Relaxed structures: Si0.46875Ge0.40625Sn0.125/Si0.46875Ge0.53125 on Ge(001)

Each layer is strained to the substrate's lattice, and an alloy is one quasirandom cell.

A superlattice of the two layers (Ge47Si42Sn7), relaxed in r2SCAN:
96
Lattice="7.9903 0 0 0 7.9903 0 0 0 33.3303" pbc="T T T"
Si 7.883 3.941 0.623
Si 4.106 3.965 0.623
Ge 3.972 0.028 0.738
Si 0.009 0.059 0.725
Si 6.03 0.117 2.02
Si 6.003 3.864 1.997
Si 1.943 0.043 2.115
Sn 1.99 3.972 2.075
Sn 6.088 5.981 3.389
Ge 6.016 1.99 3.518
Ge 1.888 6.114 3.514
Ge 1.977 1.898 3.625
Ge 4.014 1.964 4.997
Si 7.976 2.003 4.953
Sn 3.94 6.028 5.019
Ge 0.043 5.991 5.064
Si 0.009 3.933 6.33
Ge 7.979 0.072 6.403
Ge 4.005 0.085 6.55
Ge 3.985 3.911 6.46
Si 1.958 0.019 7.815
Si 6.033 0.033 7.821
Ge 1.927 3.968 7.785
Ge 6.06 3.959 7.786
Si 1.865 6.011 9.104
Si 6.119 6.029 9.077
Ge 2.001 1.971 9.203
Si 5.997 1.958 9.181
Si 4.025 1.991 10.522
Ge 7.965 1.975 10.547
Sn 4.01 5.989 10.524
Si 7.966 6.024 10.536
Si 7.9 4 11.812
Si 7.988 0.012 11.932
Si 4.099 3.851 11.922
Ge 3.978 0.13 12.033
Si 6.04 3.861 13.22
Si 1.927 0.051 13.349
Si 6.046 0.114 13.277
Sn 1.965 3.971 13.335
Sn 6.064 5.966 14.633
Ge 6.069 2.001 14.757
Ge 1.906 6.129 14.76
Ge 1.938 1.887 14.877
Ge 4.024 1.971 16.18
Si 7.974 1.981 16.246
Ge 0.04 6.012 16.286
Sn 3.938 6.013 16.295
Ge 0.042 3.954 17.637
Ge 7.947 0.043 17.673
Ge 3.96 3.873 17.703
Ge 4.049 0.119 17.752
Ge 1.989 0.044 19.064
Si 6.011 0.05 19.103
Si 1.991 3.947 19.055
Ge 6.007 3.949 19.056
Ge 2.025 5.958 20.397
Ge 5.972 6.016 20.416
Ge 1.997 2.03 20.476
Si 5.995 1.98 20.454
Si 4.026 2.001 21.781
Ge 7.958 2.003 21.842
Ge 0.006 5.989 21.815
Si 3.995 5.989 21.794
Si 3.974 0.007 23.091
Si 4.031 3.988 23.096
Si 0.024 0.001 23.169
Si 7.96 3.996 23.176
Si 2.019 0.027 24.453
Ge 5.974 0.02 24.464
Ge 2.02 3.969 24.455
Si 5.975 3.975 24.465
Si 2.031 1.972 25.81
Si 5.962 2.027 25.817
Ge 2.033 6.022 25.818
Ge 5.958 5.961 25.825
Ge 0.006 2 27.145
Si 3.991 2.002 27.145
Si 3.997 5.99 27.192
Ge 7.988 5.991 27.194
Ge 4.023 0.007 28.51
Ge 3.965 3.991 28.528
Ge 7.963 0.01 28.579
Ge 0.027 3.986 28.588
Si 5.969 0.029 29.915
Si 2.014 4.001 29.933
Ge 2.021 7.98 29.928
Ge 5.973 3.969 29.953
Si 5.952 1.948 31.277
Ge 2.038 2.024 31.279
Ge 2.028 5.961 31.342
Ge 5.959 6.048 31.293
Si 4.018 1.998 32.642
Ge 7.966 1.975 32.602
Si 4.021 5.988 32.711
Ge 7.963 6.015 32.717
